Relaxed structures from a DFT study of Tc on Al's site in AlN (P63mc)

They can include metastable forms, forms that only their symmetry keeps from distorting, and reference structures, such as a clean host or a free molecule. Many lattices were held, and may come from another functional. Learned potentials proposed many of the starting structures, and made any amorphous part.

A supercell with the defect (79 Al, 80 N and 1 Tc atoms), relaxed in r2SCAN:
160
Lattice="-12.4285 0 0 6.2142 -5.3817 9.9579 -1.5536 13.4542 0" pbc="T T T"
Al -12.456 1.839 0.022
Al -9.294 1.838 0.022
Al -6.211 1.795 0
Al -3.111 1.798 0
Al -10.875 4.489 -0.001
Al -7.757 4.495 0.006
Al -4.662 4.483 0.004
Al -1.562 4.497 0.001
Al -12.43 7.172 0
Al -9.311 7.162 0.006
Al -6.211 7.175 0.004
Al -3.118 7.164 0.006
Al -10.852 9.82 0.023
Al -1.577 9.821 0.022
Al -7.763 9.862 0.004
Al -4.665 9.863 0.004
Al -9.275 12.56 0.024
Al -6.214 12.559 0.005
Al -3.154 12.561 0.024
N -10.875 -0.897 1.867
N -7.758 -0.895 1.908
N -4.661 -0.896 1.904
N -1.563 -0.894 1.908
N -9.313 1.802 1.907
N -6.213 1.793 1.899
N -3.109 1.794 1.899
N -0.008 1.803 1.907
N -10.876 4.485 1.899
N -7.765 4.488 1.908
N -4.661 4.486 1.906
N -1.555 4.486 1.9
N -9.316 7.17 1.908
N -6.213 7.174 1.907
N -3.113 7.171 1.908
N -0.001 7.174 1.899
N -10.872 9.854 1.907
N -7.764 9.864 1.907
N -4.664 9.864 1.906
N -1.557 9.854 1.906
Al -10.875 0.882 2.456
Al -7.767 0.898 2.495
Al -4.661 0.897 2.493
Al -1.555 0.898 2.495
Al -9.323 3.592 2.494
Al -6.214 3.585 2.491
Al -3.106 3.587 2.49
Al -0.001 3.593 2.496
Al -10.876 6.277 2.489
Al -7.762 6.279 2.505
Al -4.665 6.278 2.503
Al -1.554 6.278 2.491
Al -9.319 8.967 2.494
Al -6.214 8.964 2.502
Al -3.11 8.967 2.494
Al 0 8.968 2.495
Al -10.889 11.667 2.458
Al -7.765 11.659 2.496
Al -4.663 11.659 2.496
Al -1.54 11.667 2.458
N -9.323 -1.793 4.374
N -6.213 -1.792 4.392
N -3.108 -1.792 4.392
N 0.001 -1.794 4.374
N -7.767 0.899 4.392
N -4.66 0.898 4.392
N -1.554 0.898 4.391
N 1.553 0.896 4.373
N -9.324 3.589 4.39
N -6.214 3.583 4.387
N -3.104 3.586 4.388
N 0 3.591 4.393
N -7.761 6.281 4.414
N -4.667 6.28 4.413
N -1.552 6.277 4.388
N 1.552 6.277 4.387
N -9.322 8.97 4.388
N -6.214 8.962 4.412
N -3.106 8.97 4.388
N 0 8.968 4.392
Al -7.773 -0.898 4.972
Al -4.66 -0.896 4.983
Al -1.548 -0.898 4.972
Al 1.553 -0.897 4.965
Al -9.327 1.79 4.972
Al -6.214 1.791 4.983
Al -3.105 1.792 4.981
Al 0.004 1.792 4.973
Al -7.768 4.475 4.977
Al -4.66 4.474 4.976
Al -1.553 4.484 4.982
Al 1.553 4.486 4.982
Al -9.329 7.179 4.976
Al -6.214 7.175 5.02
Al -3.1 7.179 4.976
Al 0 7.176 4.979
Al -7.775 9.87 4.977
Al -4.654 9.871 4.978
Al -1.552 9.872 4.974
Al 1.552 9.872 4.973
N -6.227 -3.578 6.868
N -3.094 -3.579 6.868
N 0.001 -3.586 6.877
N 3.106 -3.585 6.877
N -7.773 -0.894 6.874
N -4.66 -0.898 6.882
N -1.548 -0.895 6.873
N 1.552 -0.898 6.871
N -6.214 1.791 6.883
N -3.104 1.788 6.879
N 0.002 1.794 6.875
N 3.102 1.789 6.873
N -7.77 4.466 6.868
N -4.658 4.466 6.868
N -1.554 4.483 6.882
N 1.554 4.485 6.882
N -9.336 7.182 6.867
N -3.093 7.181 6.867
N 0 7.176 6.876
N -6.214 7.175 6.974
Al -6.221 -1.786 7.467
Al -3.1 -1.786 7.468
Al 0.002 -1.793 7.466
Al 3.104 -1.792 7.465
Al -7.773 0.898 7.465
Al -4.659 0.896 7.471
Al -1.548 0.896 7.466
Al 1.552 0.893 7.466
Al -6.214 3.586 7.469
Al -3.103 3.578 7.472
Al 0.001 3.585 7.47
Al 3.102 3.578 7.469
Al -7.812 6.252 7.453
Al -4.617 6.252 7.454
Al -1.548 6.278 7.47
Al 1.548 6.279 7.47
Al -6.214 9.021 7.455
Al -3.106 8.97 7.467
Al 0 8.971 7.464
Al 3.105 8.971 7.467
N -4.661 -4.303 9.332
N -4.507 6.188 9.331
N 4.506 6.189 9.33
N -1.556 -4.486 9.371
N 1.554 -4.484 9.367
N 4.663 -4.485 9.371
N -6.227 -1.767 9.365
N -3.093 -1.767 9.368
N 0.001 -1.795 9.369
N 3.105 -1.792 9.368
N -4.659 0.901 9.372
N -1.544 0.897 9.368
N 1.549 0.889 9.368
N 4.655 0.904 9.368
N -6.214 3.591 9.372
N -3.091 3.564 9.371
N 0.001 3.583 9.37
N 3.09 3.564 9.369
N -1.533 6.274 9.369
N 1.533 6.275 9.369
Tc -6.214 7.176 9.617
